Relaxed surfaces of BaNi2V2O8 (R-3)

Miller indices refer to the conventional cell with roughly a = 5.0 Å, c = 22.4 Å. A slab's termination, or an adsorbate's site, needn't be the most stable one. Unless it was free, the lattice is the bulk crystal's, which may come from another functional.

A (0001) slab (4 Ba, 8 Ni, 32 O and 8 V atoms), relaxed in r2SCAN+U:
52
Lattice="5.0211 0 0 0 8.6967 0 0 0 30.8946" pbc="T T F"
O 2.484 1.143 8.285
O 0.067 6.095 8.284
Ba 5.01 8.648 8.295
V 0.007 5.79 9.925
V 2.503 1.448 9.953
O 1.693 2.867 10.448
O 4.185 4.367 10.442
O 4.163 1.386 10.461
O 4.243 7.258 10.524
O 1.631 0.073 10.565
O 1.615 5.799 10.552
Ni 5.019 2.909 11.597
Ni 2.513 4.352 11.648
Ni 2.511 7.243 11.653
Ni 5.014 8.688 11.805
O 3.364 2.859 12.799
O 0.805 4.324 12.836
O 3.373 5.823 12.837
O 0.83 1.512 12.877
O 0.881 7.219 12.908
O 3.289 8.689 12.885
V 2.499 1.469 13.367
V 0.009 5.776 13.354
O 2.518 1.503 15.029
O 5.013 5.749 15.016
Ba 2.506 7.234 15.434
Ba 0.005 2.913 15.463
O 2.519 4.398 15.88
O 5.014 8.645 15.867
V 2.502 4.371 17.542
V 0.012 8.678 17.529
O 4.243 1.458 18.011
O 1.63 2.929 17.988
O 1.681 8.635 18.019
O 4.159 4.324 18.059
O 1.706 5.823 18.06
O 4.168 7.288 18.097
Ni 2.518 1.459 19.091
Ni 0 2.905 19.244
Ni 5.019 5.795 19.248
Ni 2.513 7.238 19.299
O 0.88 1.378 20.332
O 0.896 4.348 20.344
O 3.369 0.064 20.434
O 3.289 2.889 20.372
O 0.818 7.28 20.449
O 3.347 5.78 20.454
V 0.008 0.003 20.944
V 2.504 4.357 20.971
O 0.026 0.307 22.612
Ba 2.522 1.498 22.602
O 2.444 4.052 22.612

A (0001) slab (2 Ba, 4 Ni, 16 O and 4 V atoms), relaxed in r2SCAN+U:
26
Lattice="5.0211 0 0 -2.5105 4.3484 0 0 0 30.7712" pbc="T T F"
Ni 0 0 8.619
O 0.878 1.544 9.097
O -1.613 2.816 9.097
O 0.735 4.337 9.097
V 2.511 1.449 9.62
O 2.511 1.449 11.288
Ba 0 2.899 11.629
O 0 0 12.022
V 0 0 13.688
O -0.785 1.46 14.207
O 1.639 2.939 14.207
O -0.854 4.298 14.207
Ni 2.511 1.449 15.325
Ni 0 2.899 15.45
O 3.365 0.05 16.568
O 0.872 1.409 16.568
O 3.295 2.889 16.568
V 0 0 17.087
O 0 0 18.753
Ba 2.511 1.449 19.147
O 0 2.899 19.489
V 0 2.899 21.157
O 1.776 0.011 21.68
O 4.123 1.532 21.68
O 1.632 2.805 21.68
Ni 0 0 22.158

A (10-17) slab (4 Ba, 8 Ni, 32 O and 8 V atoms), relaxed in r2SCAN+U:
52
Lattice="5.0211 0 0 -2.5105 12.6454 0 0 0 26.3812" pbc="T T F"
O 2.431 1.169 7.984
O -0.031 9.077 8.148
O 0.816 6.338 8.762
Ni 0.154 4.464 8.986
V 2.806 2.306 9.124
O -0.527 2.665 9.082
O 1.978 3.912 9.117
V 0.015 7.848 9.241
Ba -0.05 11.561 9.319
O 3.408 7.435 9.724
Ni 2.519 5.678 9.779
O 2.48 12.096 10.347
O 2.543 1.506 10.6
O 0.82 8.529 10.633
O -0.768 4.902 10.672
Ni 2.535 7.903 11.495
O -1.646 9.767 11.472
O 1.695 6.029 11.608
Ba -0.029 2.151 11.796
V 2.487 11.206 11.78
V 0.021 5.737 11.992
O 0.835 10.89 12.184
Ni 0.02 9.006 12.417
O -0.85 7.152 12.506
O -1.739 12.146 13
O 2.507 3.141 13.102
O 0.008 4.696 13.272
O 1.744 8.337 13.373
O 3.366 0.684 13.867
Ni -0.015 11.476 13.957
O -0.83 9.592 14.19
V 2.495 2.099 14.382
Ba 2.545 5.685 14.576
V 2.539 9.276 14.593
O 0.82 1.808 14.766
O 1.651 10.715 14.902
Ni 2.491 12.58 14.878
O 3.284 2.935 15.702
O -0.815 11.954 15.741
O -0.027 6.33 15.774
O 2.546 8.386 16.026
O 4.129 0.402 16.65
Ni -0.003 2.159 16.595
Ba 0.055 8.92 17.054
V -0.009 12.634 17.132
O 0.537 3.924 17.258
O 3.042 5.171 17.291
V -0.291 5.53 17.25
Ni 2.361 3.372 17.388
O 1.699 1.498 17.612
O 0.036 11.405 18.225
O 0.084 6.667 18.39

A (01-12) slab (3 Ba, 6 Ni, 24 O and 6 V atoms), relaxed in r2SCAN+U:
39
Lattice="5.0211 0 0 0 8.0849 0 0 0 27.4967" pbc="T T F"
O 4.034 1.792 7.919
Ni 2.509 2.831 8.479
O 4.883 7.317 8.568
O 1.088 4.149 8.866
V 4.903 0.829 9.015
O 1.576 1.303 9.266
Ba 2.442 6.553 9.834
O 3.448 3.606 10.007
V 0.104 4.056 10.267
O 4.106 0.856 10.582
O 0.057 5.579 10.942
Ni 2.513 1.988 11.048
O 0.827 3.022 11.464
O 1.722 0.317 11.972
Ni 5.017 1.37 12.35
O 2.527 5.875 12.574
O 3.391 2.534 12.827
V 2.511 7.427 13.176
O 4.164 7.9 13.391
Ba 0 4.966 13.748
O 0.857 2.033 14.106
V 2.51 2.506 14.321
O 1.631 7.399 14.671
O 2.494 4.058 14.924
Ni 0.004 0.478 15.147
O 3.3 1.531 15.526
O 4.195 6.912 16.034
Ni 2.508 7.946 16.449
O 4.966 4.354 16.556
O 0.915 0.993 16.915
V 4.919 5.878 17.23
O 1.573 6.328 17.491
Ba 2.58 3.381 17.662
O 3.446 0.546 18.232
V 0.119 1.019 18.482
O 3.935 5.785 18.632
O 0.139 2.616 18.93
Ni 2.514 7.102 19.019
O 0.989 0.058 19.579
